Relaxed structures from a DFT study of a free-standing (010) film of 10 cation layers cut from β (C2/m) Ga2O3; indexed on a 12.2 × 3.0 × 5.8 Å cell, with 2 H2O taken up on each face per 69 Å² cell

They can include metastable forms, forms that only their symmetry keeps from distorting, and reference structures, such as a clean host or a free molecule. Many lattices were held, and may come from another functional. Learned potentials proposed many of the starting structures, and made any amorphous part.

A film (40 Ga, 8 H and 64 O atoms), relaxed in r2SCAN+rVV10:
112
Lattice="5.8131 0 0 2.8975 11.8942 0 0 0 30.1" pbc="T T F"
H 4.967 2.911 7.02
O 4.466 3.759 6.986
H 5.46 10.443 7.121
H 5.068 4.545 7.159
O 5.978 8.907 7.164
H 6.929 9.148 7.197
O 5.202 11.417 7.196
O 5.272 1.035 7.403
Ga 3.449 11.548 7.946
Ga 3.603 0.65 8.028
O 5.749 5.752 8.114
O 2.794 5.761 8.154
O 2.486 10.02 8.157
O 2.52 2.144 8.292
Ga 5.748 7.541 8.335
Ga 3.077 3.986 8.406
Ga 2.881 6.865 9.565
O 1.231 0.076 9.68
Ga 5.802 4.882 9.706
O 4.457 7.863 9.687
O 7.126 7.966 9.691
O 6.934 11.846 9.739
Ga 7.453 9.938 9.792
Ga 1.469 1.94 9.911
O 1.543 3.866 9.858
O 4.263 3.86 9.887
Ga 4.372 10.844 11.139
Ga 4.362 1.04 11.192
O 2.855 5.991 11.233
O 5.924 9.797 11.162
O 2.781 2.046 11.343
O 5.938 1.967 11.29
Ga 3.002 4.081 11.341
O 5.837 5.916 11.252
Ga 5.657 7.831 11.251
O 2.778 9.92 11.285
O 4.316 0.022 12.745
Ga 2.873 7.035 12.746
O 4.405 11.824 12.724
Ga 1.355 1.866 12.811
O 1.582 3.888 12.807
O 4.206 3.994 12.833
Ga 5.811 4.882 12.776
O 4.481 7.927 12.774
O 7.094 8.018 12.752
Ga 7.349 9.995 12.787
Ga 4.338 1.057 14.271
O 5.95 1.939 14.292
O 2.754 2.049 14.301
Ga 2.969 4.082 14.31
O 5.849 5.921 14.3
O 2.84 6.02 14.296
Ga 5.701 7.843 14.285
O 5.943 9.832 14.278
O 2.741 9.913 14.296
Ga 4.347 10.803 14.264
O 4.297 0.028 15.801
Ga 1.362 1.867 15.791
O 1.578 3.9 15.8
O 4.195 4.011 15.81
Ga 5.807 4.892 15.83
Ga 2.885 7.04 15.837
O 4.491 7.93 15.805
O 7.102 8.011 15.823
Ga 7.345 10 15.816
O 4.39 11.823 15.805
Ga 4.335 1.067 17.325
O 5.94 1.955 17.269
O 2.751 2.061 17.294
Ga 2.976 4.084 17.29
Ga 5.696 7.847 17.315
O 5.949 9.824 17.35
O 2.75 9.916 17.328
O 5.829 5.927 17.357
O 2.824 6.019 17.377
Ga 4.358 10.807 17.355
O 4.31 0.033 18.849
Ga 1.333 1.866 18.76
O 1.551 3.903 18.758
O 4.207 3.98 18.811
O 4.452 7.922 18.816
Ga 5.782 4.908 18.909
O 7.118 8.045 18.939
Ga 7.386 10.012 18.85
O 4.375 11.851 18.868
Ga 2.856 6.999 18.962
O 2.792 2.081 20.243
O 5.886 2.087 20.214
Ga 2.863 4.008 20.19
Ga 5.588 7.903 20.31
Ga 4.347 1.066 20.395
O 3.101 5.873 20.421
O 6.109 5.996 20.363
O 5.917 9.875 20.41
O 2.773 9.979 20.414
Ga 4.349 10.977 20.536
Ga 1.262 1.96 21.695
O 1.815 3.804 21.809
Ga 7.294 10.3 21.765
O 1.542 0.185 21.948
O 4.743 7.821 21.945
O 4.399 0.195 21.986
Ga 6.544 5.296 22.072
Ga 3.781 6.292 22.155
O 4.874 4.911 22.697
H 5.082 1.402 22.941
O 2.028 6.423 22.906
H 6.114 8.692 22.904
O 7.065 8.933 22.935
H 7.584 7.397 22.98
O 5.684 2.187 23.114
H 5.182 3.035 23.08

A film (40 Ga, 8 H and 64 O atoms), relaxed in r2SCAN+rVV10:
112
Lattice="5.8131 0 0 2.8975 11.8942 0 0 0 30.4" pbc="T T F"
O 4.472 3.762 7.023
H 4.973 2.913 7.058
H 5.075 4.547 7.197
O 5.986 8.908 7.2
H 6.936 9.15 7.233
H 5.467 10.447 7.158
O 5.21 11.42 7.232
O 5.28 1.039 7.443
Ga 3.457 11.551 7.983
Ga 3.61 0.652 8.068
O 2.802 5.764 8.19
O 5.757 5.753 8.154
O 2.494 10.023 8.194
O 2.528 2.146 8.332
Ga 3.084 3.989 8.444
Ga 5.757 7.543 8.372
Ga 2.89 6.866 9.603
O 1.239 0.078 9.718
Ga 5.81 4.884 9.745
O 4.466 7.864 9.725
O 7.135 7.968 9.728
Ga 7.464 9.94 9.831
O 6.943 11.848 9.778
O 1.552 3.869 9.897
O 4.272 3.862 9.925
Ga 1.479 1.942 9.951
Ga 4.373 1.042 11.231
O 5.933 9.799 11.201
Ga 4.382 10.846 11.178
O 5.949 1.969 11.331
O 5.846 5.917 11.292
O 2.865 5.993 11.271
Ga 5.666 7.832 11.288
O 2.788 9.921 11.324
O 2.791 2.047 11.383
Ga 3.011 4.083 11.38
O 4.327 0.023 12.783
O 1.592 3.888 12.847
Ga 5.822 4.882 12.817
Ga 2.883 7.036 12.784
O 4.49 7.928 12.811
O 7.104 8.019 12.791
Ga 7.358 9.996 12.827
O 4.415 11.825 12.763
Ga 1.366 1.867 12.853
O 4.217 3.994 12.872
Ga 4.349 1.058 14.31
O 5.962 1.938 14.336
O 2.765 2.049 14.342
O 5.859 5.922 14.341
O 2.85 6.019 14.333
Ga 5.71 7.844 14.322
O 5.953 9.832 14.317
O 2.75 9.914 14.337
Ga 4.356 10.802 14.302
Ga 2.981 4.08 14.351
O 4.309 0.029 15.839
Ga 1.375 1.865 15.838
O 1.586 3.898 15.84
O 4.499 7.935 15.84
O 4.403 11.82 15.844
O 4.205 4.007 15.852
Ga 5.816 4.893 15.871
Ga 2.896 7.039 15.873
O 7.112 8.014 15.864
Ga 7.356 10.003 15.858
O 5.965 1.934 17.325
O 2.764 2.056 17.335
Ga 2.979 4.078 17.331
Ga 5.706 7.851 17.349
Ga 4.35 1.067 17.364
O 5.83 5.931 17.396
O 2.832 6.018 17.412
O 5.961 9.827 17.39
O 2.756 9.927 17.376
Ga 4.369 10.804 17.389
Ga 1.359 1.859 18.825
O 1.539 3.899 18.787
O 4.462 7.949 18.843
O 4.302 0.034 18.887
O 4.201 3.973 18.855
Ga 5.774 4.904 18.947
Ga 7.389 10.022 18.9
O 4.403 11.832 18.922
Ga 2.876 7.003 18.992
O 7.14 8.058 18.986
O 5.872 2.01 20.248
Ga 2.837 4.033 20.226
O 2.754 2.103 20.29
Ga 5.602 7.876 20.341
Ga 4.293 1.079 20.43
O 6.106 5.987 20.39
O 3.133 5.891 20.452
O 5.95 9.859 20.488
O 2.777 10.033 20.473
Ga 4.383 10.917 20.54
Ga 1.04 2.14 21.835
O 1.777 3.884 21.816
Ga 7.334 10.248 21.886
O 4.143 0.156 21.993
O 1.582 0.258 21.981
O 4.789 7.838 21.962
Ga 6.629 5.472 22.139
H 2.576 0.242 22.205
Ga 3.628 6.5 22.225
O 4.897 5.134 22.8
O 1.978 6.586 22.949
O 5.582 2.479 23.109
H 4.799 4.199 23.09
H 5.099 1.672 23.331
H 7.434 8.363 23.269
O 7.43 9.334 23.377

A film (40 Ga, 8 H and 64 O atoms), relaxed in r2SCAN+rVV10:
112
Lattice="5.8131 0 0 2.8975 11.8942 0 0 0 30.7" pbc="T T F"
H 4.274 4.569 6.984
O 3.84 3.748 7.235
O 6.122 8.903 7.735
H 5.578 10.387 7.681
O 5.286 11.343 7.809
H 7.068 9.156 7.872
O 5.377 0.84 7.97
H 1.754 5.89 8.527
Ga 3.701 0.617 8.558
Ga 3.545 11.413 8.551
O 5.935 5.875 8.715
O 2.722 5.868 8.795
O 2.619 9.86 8.844
O 2.578 2.021 8.948
Ga 3.104 3.869 8.859
Ga 5.751 7.651 8.973
Ga 5.823 4.879 10.242
O 1.231 0.008 10.316
O 1.566 3.855 10.346
Ga 2.88 6.981 10.267
O 4.475 7.89 10.321
O 6.959 11.808 10.334
O 4.235 3.963 10.379
O 7.115 8.008 10.361
Ga 7.509 9.971 10.438
Ga 1.485 1.883 10.471
Ga 4.376 1.027 11.766
O 5.946 1.982 11.846
O 5.848 5.901 11.816
O 2.854 6.002 11.84
O 5.95 9.791 11.832
Ga 4.396 10.823 11.779
O 2.799 2.053 11.913
Ga 3 4.076 11.871
Ga 5.701 7.821 11.895
O 2.811 9.878 11.942
O 4.337 0.027 13.336
Ga 5.814 4.876 13.349
O 4.417 11.838 13.341
Ga 1.36 1.877 13.383
O 1.589 3.888 13.367
O 4.2 4.004 13.383
Ga 2.888 7.021 13.378
O 4.499 7.899 13.391
O 7.11 7.996 13.386
Ga 7.35 9.994 13.406
Ga 4.349 1.062 14.86
O 5.958 1.951 14.875
O 2.764 2.054 14.885
Ga 2.985 4.067 14.884
O 5.856 5.902 14.887
O 2.849 6.001 14.913
Ga 5.714 7.828 14.904
O 5.947 9.826 14.892
O 2.75 9.911 14.909
Ga 4.353 10.808 14.873
O 4.306 0.03 16.391
Ga 1.369 1.87 16.379
O 1.59 3.892 16.389
O 4.205 3.998 16.395
Ga 5.818 4.88 16.42
Ga 2.894 7.027 16.449
O 4.5 7.915 16.413
O 7.112 8.002 16.431
Ga 7.351 9.999 16.422
O 4.399 11.828 16.411
Ga 4.344 1.065 17.919
O 5.949 1.954 17.863
O 2.76 2.056 17.889
Ga 2.989 4.071 17.88
Ga 5.707 7.838 17.922
O 2.759 9.914 17.93
O 5.838 5.915 17.95
O 2.833 6.006 17.985
O 5.957 9.82 17.95
Ga 4.367 10.806 17.957
O 4.319 0.03 19.444
Ga 1.341 1.863 19.355
O 1.562 3.895 19.355
O 4.217 3.972 19.405
O 4.46 7.915 19.418
Ga 5.792 4.898 19.505
O 7.129 8.039 19.539
Ga 7.395 10.009 19.453
O 4.384 11.848 19.47
Ga 2.866 6.989 19.567
O 2.8 2.075 20.841
O 5.894 2.083 20.812
Ga 2.874 4.001 20.785
Ga 5.598 7.897 20.91
Ga 4.356 1.062 20.992
O 3.115 5.864 21.024
O 6.121 5.989 20.958
O 5.926 9.871 21.011
O 2.782 9.975 21.015
Ga 4.358 10.973 21.136
Ga 1.27 1.956 22.293
O 1.826 3.799 22.405
Ga 7.303 10.297 22.368
O 1.55 0.181 22.549
O 4.758 7.814 22.547
O 4.407 0.193 22.584
Ga 6.557 5.292 22.669
Ga 3.795 6.286 22.759
O 4.89 4.907 23.3
H 5.092 1.4 23.542
O 2.041 6.419 23.505
H 6.126 8.689 23.508
O 7.076 8.932 23.54
H 7.596 7.392 23.581
O 5.695 2.183 23.716
H 5.196 3.032 23.682
